Relaxed point defects in Pb5Zr3Ti2O15 (Cm)

Each is one defect in a periodic cell, named by the atoms that it adds and removes. Nearby atoms may have rearranged, and its site needn't be the most stable one. Unless it was free, the lattice is the bulk crystal's, which may come from another functional.

C in place of one O atom (CO59Pb20Ti8Zr12), loosely relaxed in r2SCAN:
100
Lattice="6.7094 2.8896 6.9401 8.6431 -8.6689 0.0107 10.5767 2.8896 -6.9188" pbc="T T T"
O 15.194 -2.948 -6.052
Pb 15.008 -0.029 -5.703
O 17.904 -4.412 -5.352
O 9.465 1.472 -5.321
Ti 13.413 -2.902 -5.067
Pb 19.963 -2.783 -4.202
Pb 11.371 -0.019 -4.188
O 13.837 -4.388 -4.021
O 13.965 -1.522 -3.97
O 13.68 1.288 -4.023
Zr 18.057 -5.762 -3.769
O 16.197 0.158 -3.396
O 16.226 -5.841 -3.199
Pb 16.156 -2.886 -2.768
Pb 7.618 -0.023 -2.753
Pb 16.355 2.892 -2.721
O 18.888 -4.291 -2.59
O 10.343 1.485 -2.598
O 10.231 -4.355 -2.533
O 18.718 -1.51 -2.501
O 10.046 -1.325 -2.522
Zr 14.252 -5.832 -2.393
Zr 14.331 0.041 -2.365
O 21.039 -2.848 -1.814
O 12.384 -0.113 -1.811
O 12.389 -5.903 -1.576
Pb 12.194 -2.835 -1.41
Pb 3.428 0.048 -1.36
Pb 20.851 0.015 -1.381
Pb 12.172 2.928 -1.442
O 14.823 -4.228 -1.255
O 6.485 -1.46 -1.216
O 15.049 -1.46 -1.204
O 6.22 1.32 -1.213
O 14.89 1.594 -1.213
O 15.046 4.382 -1.085
Ti 10.46 -5.794 -1
Ti 19.101 -2.874 -1.028
Ti 10.555 0.033 -0.966
O 8.648 -5.748 -0.553
O 17.283 -2.997 -0.632
O 8.695 0.191 -0.64
O 17.324 2.832 -0.54
Pb 8.694 -2.929 -0.014
Pb 17.326 0.051 0.007
Pb 8.73 2.861 -0.002
O 19.68 -4.312 0.151
O 11.069 -4.186 0.188
O 2.47 -1.581 0.235
O 19.621 -1.488 0.185
O 10.951 -1.388 0.186
O 19.677 1.377 0.203
O 11.071 1.505 0.159
C 10.953 -7.269 0.4
Zr 6.593 -5.79 0.395
Zr 15.273 -2.917 0.366
Zr 6.74 -0.007 0.368
Zr 15.265 2.902 0.426
O 13.311 -2.73 0.89
O 13.317 2.992 0.944
Pb 12.894 -5.795 0.997
O 4.83 -0.243 1.008
Pb 21.532 -2.945 1.124
Pb 13.16 -0.133 1.293
O 10.116 -7.86 1.384
O 7.297 -4.314 1.602
O 16.04 -4.335 1.594
O 7.504 -1.477 1.551
O 16.063 -1.466 1.59
O 15.929 1.37 1.569
O 7.336 1.478 1.6
Ti 11.461 -2.929 1.827
Ti 3.135 -0.03 1.843
Ti 11.507 2.838 1.855
O 18.281 0.049 2.232
O 9.664 2.851 2.192
O 9.649 -2.969 2.26
Pb 17.951 -2.875 2.634
Pb 9.491 -0.013 2.813
O 11.972 -4.382 2.876
O 20.553 -4.325 2.913
O 11.904 -1.426 2.886
O 11.988 1.422 2.928
Zr 16.259 -5.791 3.14
Zr 7.591 -2.857 3.147
O 3.524 1.249 3.113
Zr 16.258 0.004 3.169
O 14.284 -0.122 3.519
O 14.38 -5.692 3.741
Pb 14.342 -2.973 4.158
O 16.842 -4.182 4.347
O 8.204 -1.371 4.409
Zr 12.389 -5.806 4.496
O 8.238 1.415 4.477
Zr 12.418 -0.03 4.565
O 10.466 -0.083 5.108
O 13.067 -4.313 5.749
O 12.972 -1.569 5.726
Ti 8.597 -0.004 6.005
Pb 15.096 -5.785 6.684

C in place of one O atom (CO59Pb20Ti8Zr12, charge +2), loosely relaxed in r2SCAN:
100
Lattice="6.7094 2.8896 6.9401 8.6431 -8.6689 0.0107 10.5767 2.8896 -6.9188" pbc="T T T"
O 15.242 -3.009 -6.079
O 17.791 -4.481 -5.425
O 9.353 1.39 -5.279
Ti 13.477 -2.843 -5.117
O 11.577 2.932 -4.688
Pb 11.402 0.069 -4.192
O 13.867 -4.369 -4.06
Pb 20.049 -2.797 -4.058
O 13.816 1.278 -4.051
O 13.969 -1.498 -4
Zr 18.225 -5.752 -3.77
O 16.231 -5.76 -3.38
O 16.26 0.127 -3.352
Pb 16.347 -2.909 -2.765
Pb 7.65 0.037 -2.755
O 10.1 -1.315 -2.573
O 18.742 -4.236 -2.495
O 18.747 -1.469 -2.455
O 10.199 1.413 -2.472
Zr 14.295 -5.756 -2.368
O 10.193 -4.24 -2.433
Zr 14.372 0.05 -2.396
O 12.353 -5.679 -1.784
O 21.013 -2.831 -1.82
O 12.402 -0.145 -1.829
Pb 12.363 -2.645 -1.573
Pb 3.494 -0.172 -1.467
Ti 10.414 -5.804 -1.388
Pb 21.026 -0.137 -1.368
Pb 12.177 2.861 -1.389
O 14.967 -4.218 -1.278
O 14.884 1.608 -1.252
O 14.941 -1.491 -1.199
O 6.28 -1.316 -1.227
O 6.359 1.453 -1.167
O 15.042 4.425 -1.064
Ti 10.504 -0.023 -0.987
Ti 19.168 -2.902 -0.924
O 8.622 -5.782 -0.697
O 8.676 -0.071 -0.559
O 17.318 2.859 -0.564
O 17.309 -2.928 -0.5
Pb 17.263 -5.719 -0.086
Pb 8.6 -2.678 -0.079
Pb 17.41 0.035 -0.02
Pb 17.278 5.584 -0.029
O 10.982 -1.626 0.129
O 19.665 -4.409 0.175
O 2.351 -1.494 0.152
O 19.637 -1.488 0.212
O 11.081 1.343 0.16
O 19.67 1.38 0.2
C 11.006 -7.25 0.28
Zr 6.737 -5.752 0.353
Zr 15.276 -2.828 0.363
Zr 6.569 0.041 0.388
Zr 15.277 2.895 0.387
O 10.969 -6.005 0.524
O 13.21 -3.048 0.788
O 4.616 -0.075 0.929
O 13.3 2.807 0.924
Pb 13.144 0.287 1.249
Pb 13.444 -5.513 1.333
Pb 4.572 -2.791 1.287
Pb 21.972 -2.704 1.317
O 15.783 -4.505 1.422
O 7.302 -1.521 1.507
O 15.931 1.327 1.501
O 7.268 -4.338 1.655
O 16 -1.511 1.694
O 7.321 1.41 1.656
Ti 11.458 2.995 1.842
Ti 11.504 -2.728 1.859
Ti 2.866 0.03 1.951
O 9.653 -2.958 2.139
O 9.603 2.915 2.14
O 18.303 -0.033 2.216
Pb 18.236 -2.653 2.514
Pb 9.425 0.113 2.744
O 11.94 -4.295 2.831
O 20.552 -4.306 2.95
O 11.943 -1.381 2.94
O 11.888 1.469 2.885
O 11.97 -7.263 3.049
Zr 16.286 -5.752 3.095
Zr 7.664 -2.884 3.14
Zr 16.229 0.054 3.134
O 14.306 -5.631 3.587
O 14.269 0.112 3.566
Pb 14.193 -2.904 4.096
O 16.823 -4.112 4.154
Pb 5.87 -0.069 4.166
O 8.15 -1.267 4.351
O 8.22 1.511 4.441
Zr 12.42 -5.811 4.548
Zr 12.394 0.053 4.556
O 10.414 0.077 5.08
O 12.876 -4.151 5.625
O 12.957 -1.449 5.746
Ti 8.63 -0.072 5.999

C in place of one O atom (CO59Pb20Ti8Zr12, charge +4), loosely relaxed in r2SCAN:
100
Lattice="6.7094 2.8896 6.9401 8.6431 -8.6689 0.0107 10.5767 2.8896 -6.9188" pbc="T T T"
O 15.245 -2.992 -6.08
O 9.179 1.525 -5.413
O 17.87 -4.388 -5.323
Ti 13.484 -2.789 -5.127
O 11.548 2.698 -4.712
Pb 11.344 -0.04 -4.185
Pb 19.847 -2.786 -4.081
O 13.863 -4.345 -4.038
O 13.957 -1.453 -4.022
O 13.965 1.41 -3.936
Zr 18.207 -5.797 -3.765
O 16.216 -5.818 -3.358
O 16.297 -0.01 -3.33
Pb 16.361 -2.83 -2.767
Pb 7.56 0.118 -2.807
O 10.163 -4.333 -2.498
O 18.755 -4.327 -2.462
O 10.193 -1.417 -2.526
O 10.102 1.297 -2.506
Zr 14.275 -5.71 -2.371
O 18.685 -1.532 -2.442
Zr 14.376 0.061 -2.399
O 20.999 -2.909 -1.869
O 12.413 -0.144 -1.799
O 12.338 -5.738 -1.707
Pb 12.323 -2.579 -1.578
Pb 3.851 -0.216 -1.5
Ti 10.453 -5.762 -1.377
Pb 12.182 2.945 -1.424
O 14.947 -1.565 -1.265
O 6.154 -1.309 -1.251
Pb 21.029 -0.027 -1.338
O 14.893 4.231 -1.329
O 6.272 1.382 -1.247
O 14.985 -4.333 -1.115
O 15 1.428 -1.109
Ti 10.448 -0.003 -1.016
Ti 19.18 -2.88 -0.941
O 8.66 -5.641 -0.588
O 8.626 -0.134 -0.574
O 17.324 2.91 -0.57
O 17.322 -2.981 -0.474
Pb 17.25 -5.568 -0.097
Pb 8.692 -2.68 -0.077
Pb 17.322 0.181 -0.063
Pb 17.201 5.635 -0.04
O 10.942 -1.653 0.14
O 2.317 -1.423 0.118
O 19.647 -4.435 0.192
O 11.04 1.31 0.161
O 19.68 1.394 0.16
O 19.648 -1.547 0.253
Zr 15.231 2.915 0.336
Zr 6.777 -5.763 0.352
Zr 15.273 -2.769 0.365
Zr 6.621 0.052 0.387
O 11.045 -5.961 0.618
O 13.233 -2.966 0.838
O 4.622 -0.129 0.829
O 13.263 2.801 0.875
Pb 13.039 0.295 1.136
Pb 13.679 -5.445 1.178
C 11.293 -7.035 1.262
Pb 4.92 -2.937 1.332
Pb 21.965 -2.703 1.328
O 7.252 -1.526 1.548
O 15.831 -4.355 1.602
O 16.034 -1.392 1.606
Ti 2.754 -0.426 1.613
O 7.24 1.523 1.579
O 16.007 1.476 1.6
O 7.142 -4.296 1.662
Ti 11.444 3.034 1.818
Ti 11.519 -2.735 1.881
O 9.646 -3.057 2.132
O 18.323 -0.034 2.218
O 9.596 2.862 2.207
Pb 18.291 -2.507 2.334
O 11.734 -6.966 2.499
Pb 9.528 0.226 2.674
O 20.555 -4.297 2.937
O 11.851 -1.306 2.892
O 11.891 1.484 2.877
O 12.058 -4.152 2.979
Zr 16.204 0.061 3.116
Zr 16.311 -5.757 3.158
Zr 7.713 -2.841 3.163
O 14.28 -5.856 3.525
O 14.283 0.003 3.626
Pb 14.23 -2.853 4.115
Pb 5.811 0.098 4.113
O 8.237 -1.361 4.438
O 8.113 1.35 4.358
Zr 12.396 -5.704 4.467
Zr 12.407 0.025 4.518
O 16.766 -4.315 4.565
O 10.404 0.182 5.047
O 13.029 -4.32 5.724
O 12.826 -1.572 5.68
Ti 8.597 -0.095 5.887

C in place of one O atom (CO59Pb20Ti8Zr12, charge -1, atomic moments summing to 0.6 μB), relaxed in r2SCAN:
100
Lattice="6.7094 2.8896 6.9401 8.6431 -8.6689 0.0107 10.5767 2.8896 -6.9188" pbc="T T T"
O 15.229 -2.956 -6.057
Pb 15.011 0.106 -5.701
O 17.957 -4.381 -5.398
O 9.243 1.421 -5.257
Ti 13.41 -2.873 -5.117
O 11.577 2.822 -4.67
Pb 19.985 -2.795 -4.158
Pb 11.426 0.176 -4.183
O 13.837 -4.376 -4.082
O 13.807 1.281 -4.066
O 13.908 -1.5 -4.019
Zr 18.185 -5.742 -3.782
O 16.216 -5.699 -3.367
O 16.222 0.048 -3.366
Pb 16.258 -2.898 -2.768
Pb 16.236 2.962 -2.754
Pb 7.775 0.008 -2.739
O 10.091 -4.4 -2.596
O 18.751 -4.197 -2.546
O 18.802 -1.456 -2.514
O 10.015 -1.319 -2.52
O 10.134 1.427 -2.51
Zr 14.325 -5.807 -2.409
Zr 14.334 0.011 -2.401
O 12.365 -5.737 -1.868
O 12.346 -0.032 -1.867
O 21.017 -2.858 -1.842
Pb 12.298 -2.856 -1.383
Pb 3.431 -0.112 -1.426
Pb 20.85 -0.083 -1.406
Pb 12.279 2.904 -1.381
O 14.86 -4.211 -1.278
O 14.854 1.579 -1.269
O 14.964 -1.478 -1.196
O 6.394 -1.381 -1.238
O 6.291 1.421 -1.17
O 14.925 4.313 -1.169
Ti 10.522 -5.732 -1.033
Ti 19.14 -2.921 -0.979
Ti 10.555 0.003 -0.946
O 8.683 -5.812 -0.59
O 17.287 -2.88 -0.603
O 8.684 0.084 -0.561
O 17.289 2.838 -0.577
Pb 8.777 -8.535 -0.038
Pb 8.669 -2.853 -0.024
Pb 17.273 -0.052 -0.019
Pb 8.741 2.773 -0.012
O 11.058 -4.264 0.12
C 11.077 -7.275 0.248
O 19.672 -4.339 0.159
O 2.416 -1.607 0.182
O 19.666 -1.475 0.162
O 11 -1.449 0.173
O 19.657 1.347 0.159
O 11.028 1.478 0.16
Zr 6.624 -5.761 0.368
Zr 15.296 -2.931 0.378
Zr 6.618 0.004 0.373
Zr 15.294 2.929 0.393
O 13.296 -2.829 0.843
O 13.288 2.89 0.859
O 4.689 -0.158 0.973
Pb 12.913 -5.813 1.107
Pb 21.705 -2.848 1.246
Pb 13.296 -0.018 1.321
O 7.366 -1.509 1.519
O 15.841 1.316 1.495
O 15.997 -4.397 1.563
O 7.368 -4.33 1.606
O 15.965 -1.441 1.573
O 7.373 1.421 1.62
Ti 11.484 -2.87 1.816
Ti 11.517 2.863 1.835
Ti 2.851 0.045 1.873
O 9.657 -2.896 2.208
O 18.257 0.009 2.188
O 9.673 2.845 2.198
Pb 18.068 -2.873 2.729
O 11.921 -4.408 2.819
Pb 9.459 0.039 2.777
O 20.601 -4.328 2.891
O 11.98 -1.465 2.908
O 11.986 1.411 2.886
O 3.379 1.35 3.039
Zr 16.234 -5.77 3.131
Zr 7.599 -2.853 3.13
Zr 16.311 0.054 3.136
O 14.302 -0.044 3.506
O 14.331 -5.811 3.67
Pb 14.418 -2.825 4.16
O 16.847 -4.227 4.345
O 8.212 -1.332 4.367
Zr 12.417 -5.743 4.535
Zr 12.42 0.01 4.547
O 8.281 1.442 4.454
O 10.477 -0.016 5.089
O 12.977 -4.2 5.685
O 13.11 -1.461 5.738
Ti 8.559 -0.09 5.965

C in place of one O atom (CO59Pb20Ti8Zr12, charge +1, atomic moments summing to 0.6 μB), loosely relaxed in r2SCAN:
100
Lattice="6.7094 2.8896 6.9401 8.6431 -8.6689 0.0107 10.5767 2.8896 -6.9188" pbc="T T T"
O 15.243 -3.01 -6.067
O 17.903 -4.427 -5.397
O 9.256 1.386 -5.219
Ti 13.466 -2.834 -5.12
O 11.568 2.77 -4.608
Pb 11.437 0.154 -4.204
O 13.845 -4.378 -4.074
Pb 20.059 -2.795 -4.12
O 13.813 1.264 -4.054
O 13.949 -1.52 -3.981
Zr 18.218 -5.755 -3.753
O 16.217 -5.73 -3.39
O 16.261 0.113 -3.371
Pb 16.354 -2.907 -2.755
Pb 7.692 0.028 -2.76
O 18.728 -4.244 -2.479
O 18.731 -1.484 -2.465
O 10.092 -1.334 -2.545
Zr 14.304 -5.756 -2.378
O 10.21 -4.248 -2.435
Zr 14.38 0.047 -2.402
O 10.159 1.394 -2.444
O 12.352 -5.734 -1.854
O 21 -2.852 -1.845
O 12.398 -0.138 -1.831
Pb 12.347 -2.622 -1.582
Ti 10.399 -5.809 -1.355
Pb 21.015 -0.103 -1.358
Pb 3.508 0.026 -1.409
Pb 12.222 2.887 -1.373
O 14.963 -4.235 -1.268
O 14.937 -1.504 -1.2
O 6.34 -1.365 -1.196
O 6.326 1.418 -1.183
O 14.898 1.568 -1.236
O 14.948 4.342 -1.128
Ti 10.511 0.003 -0.981
Ti 19.17 -2.894 -0.945
O 8.585 -5.782 -0.728
O 17.308 -2.941 -0.497
O 8.684 -0.071 -0.542
O 17.316 2.827 -0.549
Pb 17.284 -5.677 -0.073
Pb 8.608 -2.679 -0.091
Pb 0.135 0.006 -0.022
Pb 17.402 0.096 -0.032
O 10.985 -1.633 0.14
O 19.675 -4.406 0.175
O 2.346 -1.461 0.154
O 19.657 -1.489 0.192
O 11.085 1.351 0.175
O 19.662 1.39 0.196
C 10.957 -7.278 0.266
Zr 6.715 -5.748 0.353
Zr 15.269 -2.838 0.373
Zr 6.608 0.036 0.389
Zr 15.313 2.937 0.386
O 10.968 -5.942 0.499
O 13.203 -3.062 0.78
O 13.304 2.793 0.901
O 4.676 -0.168 0.982
Pb 13.21 0.31 1.247
Pb 13.342 -5.546 1.302
Pb 4.612 -2.737 1.282
Pb 21.917 -2.737 1.32
O 15.804 -4.502 1.433
O 7.338 -1.524 1.515
O 15.889 1.308 1.494
O 7.269 -4.321 1.627
O 15.97 -1.527 1.715
O 7.34 1.405 1.655
Ti 11.506 -2.716 1.848
Ti 11.463 2.981 1.834
Ti 2.861 0.037 1.904
O 9.661 -2.989 2.149
O 18.287 -0.038 2.2
O 9.612 2.908 2.15
Pb 18.217 -2.656 2.548
O 11.952 -4.301 2.825
Pb 9.429 0.143 2.761
O 20.583 -4.303 2.915
O 11.951 -1.388 2.94
O 11.914 1.468 2.89
O 11.935 -7.238 2.983
Zr 16.26 -5.756 3.099
Zr 7.679 -2.881 3.141
Zr 16.241 0.06 3.134
O 14.29 -5.673 3.581
O 14.275 0.094 3.57
Pb 14.163 -2.889 4.085
O 16.813 -4.14 4.182
Pb 5.868 -0.053 4.18
O 8.14 -1.277 4.356
O 8.207 1.489 4.438
Zr 12.408 -5.81 4.541
Zr 12.382 0.071 4.555
O 10.41 0.032 5.083
O 12.866 -4.176 5.642
O 12.933 -1.473 5.72
Ti 8.644 -0.028 5.988

C in place of one O atom (CO59Pb20Ti8Zr12, charge +3, atomic moments summing to 0.7 μB), loosely relaxed in r2SCAN:
100
Lattice="6.7094 2.8896 6.9401 8.6431 -8.6689 0.0107 10.5767 2.8896 -6.9188" pbc="T T T"
O 15.239 -3.024 -6.077
O 17.751 -4.477 -5.381
O 9.386 1.368 -5.279
Ti 13.502 -2.822 -5.107
O 11.61 2.903 -4.695
Pb 11.39 0.067 -4.226
O 13.898 -4.383 -4.064
Pb 20.073 -2.853 -4.022
O 14.008 -1.517 -3.96
O 13.882 1.321 -3.985
Zr 18.213 -5.764 -3.788
O 16.235 -5.851 -3.349
O 16.299 0.083 -3.332
Pb 16.361 -2.821 -2.764
Pb 7.496 0.145 -2.818
O 10.197 -1.324 -2.596
O 18.786 -4.31 -2.459
O 18.709 -1.541 -2.456
O 10.214 1.389 -2.473
Zr 14.247 -5.703 -2.377
Zr 14.387 0.051 -2.366
O 10.179 -4.063 -2.289
O 21.018 -2.861 -1.834
O 12.445 -0.129 -1.763
O 12.311 -5.659 -1.72
Pb 12.253 -2.605 -1.638
Ti 10.409 -5.684 -1.524
Pb 3.721 -0.262 -1.429
Pb 21.141 -0.109 -1.361
Pb 12.121 2.836 -1.428
O 6.097 -1.258 -1.26
O 14.983 -4.226 -1.249
O 15.075 -1.468 -1.185
O 6.316 1.475 -1.173
O 14.95 1.571 -1.203
O 15.064 4.41 -1.059
Ti 10.444 -0.012 -1.035
Ti 19.194 -2.904 -0.936
O 8.619 -5.744 -0.706
O 8.622 -0.109 -0.579
O 17.354 2.856 -0.539
O 17.348 -3.008 -0.413
Pb 17.199 -5.565 -0.164
Pb 8.644 -2.671 -0.108
Pb 17.448 0.18 -0.087
Pb 17.355 5.479 -0.049
O 10.922 -1.658 0.111
O 19.687 -4.427 0.206
O 2.341 -1.463 0.175
O 19.648 -1.542 0.238
O 11.063 1.304 0.155
O 19.679 1.377 0.218
C 10.968 -7.186 0.343
Zr 6.805 -5.772 0.329
Zr 15.218 -2.805 0.375
Zr 6.607 0.058 0.389
Zr 15.241 2.896 0.384
O 10.914 -5.984 0.508
O 13.198 -3.007 0.827
O 4.595 -0.024 0.869
O 13.296 2.768 0.968
Pb 13.014 0.286 1.16
Pb 13.517 -5.575 1.328
Pb 4.876 -2.921 1.335
Pb 22.016 -2.652 1.302
O 15.751 -4.5 1.421
O 7.221 -1.541 1.516
O 16.008 1.358 1.505
O 7.12 -4.32 1.663
O 7.159 1.447 1.709
O 15.991 -1.565 1.786
Ti 11.434 3.019 1.834
Ti 11.496 -2.762 1.856
Ti 2.917 -0.071 1.956
O 9.613 -3.031 2.092
O 9.568 2.897 2.143
Pb 18.259 -2.591 2.206
O 18.324 -0.081 2.218
O 11.906 -4.305 2.845
Pb 9.495 0.176 2.753
O 11.865 -1.392 2.946
O 11.815 1.431 2.862
O 20.553 -4.371 3.018
O 3.345 1.381 3.011
Zr 16.326 -5.739 3.106
Zr 16.196 0.076 3.087
Zr 7.732 -2.89 3.153
O 14.31 -5.546 3.607
O 14.274 0.137 3.614
Pb 14.181 -3.011 4.036
O 16.729 -3.972 4.099
Pb 5.958 -0.077 4.152
O 8.157 -1.305 4.385
O 8.156 1.499 4.438
Zr 12.435 -5.856 4.535
Zr 12.424 0.02 4.532
O 10.392 0.143 5.045
O 12.835 -4.168 5.639
O 12.825 -1.455 5.798
Ti 8.678 -0.052 6.026

Fe in place of one Ti atom (FeO60Pb20Ti7Zr12, charge -2, atomic moments summing to 3.9 μB), loosely relaxed in r2SCAN:
100
Lattice="6.7094 2.8896 6.9401 8.6431 -8.6689 0.0107 10.5767 2.8896 -6.9188" pbc="T T T"
O 15.275 -3.022 -5.989
Pb 14.815 -0.009 -5.842
O 17.953 -4.402 -5.386
O 9.314 1.462 -5.328
Ti 13.388 -2.855 -5.12
O 11.595 2.925 -4.662
Pb 20.074 -2.937 -4.152
O 13.831 -4.407 -4.059
Pb 11.31 0.037 -4.133
O 13.892 -1.451 -4.024
O 13.915 1.424 -4.023
Zr 18.171 -5.753 -3.778
O 16.211 -5.736 -3.387
O 16.256 -0.074 -3.274
Pb 16.224 -2.849 -2.766
Pb 7.679 -0.024 -2.74
O 10.13 -4.387 -2.527
O 18.786 -4.26 -2.524
O 18.846 -1.53 -2.511
O 10.084 -1.334 -2.537
O 10.123 1.399 -2.527
Zr 14.338 -5.788 -2.401
Zr 14.34 0.031 -2.404
O 12.361 -5.774 -1.879
O 12.358 0.003 -1.871
O 21.053 -2.943 -1.837
Pb 12.289 -2.874 -1.372
Pb 3.571 -0.026 -1.366
Pb 20.772 -0.014 -1.427
Pb 12.195 2.892 -1.392
O 14.897 -4.25 -1.241
O 14.875 -1.536 -1.241
O 6.299 -1.367 -1.236
O 6.323 1.384 -1.231
O 14.92 1.496 -1.175
O 15.025 4.282 -1.209
Ti 10.533 -5.764 -0.965
Ti 19.124 -2.905 -0.982
Ti 10.526 -0.007 -0.953
O 8.684 -5.732 -0.59
O 17.285 -2.892 -0.61
O 8.668 0.014 -0.582
O 17.263 2.774 -0.501
Pb 8.708 -2.965 -0.008
Pb 0.093 -0.076 0
Pb 17.349 0.245 -0.032
Pb 8.662 2.877 -0.015
O 11.032 -7.174 0.176
O 19.642 -4.38 0.155
O 11.026 -4.278 0.152
O 19.707 -1.531 0.184
O 11.04 -1.438 0.155
O 11.021 1.452 0.158
O 2.461 -1.279 0.294
O 19.741 1.249 0.289
Zr 6.635 -5.808 0.363
Zr 15.299 -2.856 0.383
Zr 6.666 -0.021 0.386
Zr 15.263 2.911 0.393
O 13.295 -2.864 0.859
O 4.691 0.097 0.873
O 13.274 2.877 0.869
Pb 21.692 -2.779 1.231
Pb 13.194 -5.876 1.289
Pb 13.134 0.001 1.291
O 15.969 -4.372 1.532
O 7.316 1.502 1.547
O 7.375 -4.344 1.556
O 7.327 -1.5 1.581
O 15.901 -1.391 1.604
O 15.962 1.422 1.599
Ti 11.502 -2.913 1.826
Ti 2.844 -0.032 1.82
Ti 11.482 2.898 1.824
O 9.661 -2.909 2.179
O 18.261 -0.035 2.243
O 9.632 2.892 2.187
Pb 18.131 -2.81 2.782
Pb 9.428 -0.024 2.842
O 11.971 -7.162 2.873
O 11.962 -4.339 2.894
O 20.574 -4.332 2.897
O 11.948 -1.425 2.883
O 11.937 1.428 2.878
Zr 16.292 -5.743 3.135
Zr 7.595 -2.939 3.11
Zr 16.263 -0.001 3.155
O 14.303 -5.756 3.508
O 14.283 0.036 3.544
Pb 14.415 -2.92 4.188
Pb 5.892 0.001 4.244
O 16.801 -4.226 4.418
O 8.253 -1.479 4.367
O 8.159 1.415 4.363
Zr 12.425 -5.8 4.528
Zr 12.41 -0.016 4.545
O 10.481 0.026 5.121
O 13.076 -4.279 5.685
O 13.018 -1.511 5.73
Fe 8.598 0 5.913

Fe in place of one Ti atom (FeO60Pb20Ti7Zr12, atomic moments summing to 3.8 μB), loosely relaxed in r2SCAN:
100
Lattice="6.7094 2.8896 6.9401 8.6431 -8.6689 0.0107 10.5767 2.8896 -6.9188" pbc="T T T"
O 15.276 -3.073 -5.989
Pb 14.939 0.102 -5.751
O 17.947 -4.414 -5.394
O 9.326 1.43 -5.32
Ti 13.402 -2.815 -5.099
O 11.608 2.857 -4.723
Pb 11.357 0.109 -4.184
O 13.825 -4.408 -4.051
Pb 20.06 -2.836 -4.116
O 13.865 1.411 -4.081
O 13.925 -1.454 -3.999
Zr 18.175 -5.751 -3.791
O 16.224 -5.719 -3.359
O 16.254 0.035 -3.327
Pb 16.24 -2.866 -2.759
Pb 7.616 -0.048 -2.759
O 10.101 -1.297 -2.552
O 10.129 -4.332 -2.493
O 18.825 -4.256 -2.536
O 18.82 -1.494 -2.475
O 10.18 1.443 -2.502
Zr 14.33 -5.783 -2.396
Zr 14.344 0.043 -2.401
O 12.348 -5.755 -1.854
O 21.065 -2.885 -1.817
O 12.385 0.027 -1.838
Pb 12.127 2.8 -1.453
Pb 12.258 -2.941 -1.393
Pb 3.622 -0.074 -1.39
Pb 20.859 -0.103 -1.359
O 14.88 -4.228 -1.255
O 6.192 -1.344 -1.26
O 14.935 -1.489 -1.223
O 6.29 1.399 -1.192
O 14.979 1.553 -1.219
O 15.114 4.316 -1.173
Ti 19.144 -2.952 -0.955
Ti 10.498 -0.057 -0.99
Ti 10.555 -5.82 -0.93
O 8.691 -5.73 -0.552
O 17.296 -2.961 -0.575
O 8.64 -0.022 -0.597
O 17.441 2.784 -0.589
Pb 17.241 -5.792 -0.039
Pb 8.74 -2.987 -0.007
Pb 17.403 0.192 -0.024
O 2.387 -1.636 0.053
O 11.017 -7.321 0.177
O 19.656 -4.441 0.158
O 11.014 -4.344 0.179
O 19.705 -1.583 0.206
O 11.019 -1.493 0.157
O 11.028 1.38 0.17
O 19.713 1.198 0.266
Zr 6.658 -5.775 0.388
Zr 15.313 -2.809 0.37
Zr 6.639 -0.025 0.382
Zr 15.224 2.905 0.398
O 4.617 -0.129 0.843
O 13.301 -2.992 0.868
O 13.296 2.793 0.924
Pb 21.733 -2.719 1.244
Pb 13.032 0.125 1.219
Pb 13.353 -5.541 1.289
O 15.813 -4.458 1.481
O 16.024 1.413 1.536
O 7.354 -4.328 1.632
O 7.363 -1.476 1.596
O 7.312 1.454 1.576
O 15.927 -1.441 1.679
Ti 11.496 -2.879 1.847
Ti 11.445 2.949 1.816
Ti 2.871 0.112 1.861
O 9.661 -2.924 2.221
O 9.592 2.903 2.159
O 18.278 -0.07 2.271
Pb 9.404 0.086 2.662
Pb 18.148 -2.682 2.776
O 11.969 -4.342 2.905
O 20.571 -4.349 2.923
O 11.96 -1.423 2.881
O 11.847 1.418 2.873
O 11.982 -7.23 2.972
Zr 16.303 -5.706 3.147
Zr 7.617 -2.895 3.146
Zr 16.237 0.041 3.154
O 14.303 -5.712 3.517
O 14.263 0.129 3.591
Pb 14.461 -2.897 4.21
Pb 5.811 0.021 4.176
O 8.175 1.386 4.314
O 16.765 -4.197 4.424
O 8.218 -1.357 4.453
Zr 12.379 -0.035 4.525
Zr 12.444 -5.776 4.567
O 10.389 -0.032 5.112
O 13.071 -4.255 5.715
O 12.999 -1.485 5.754
Fe 8.616 -0.036 5.804
Pb 6.762 2.847 6.92
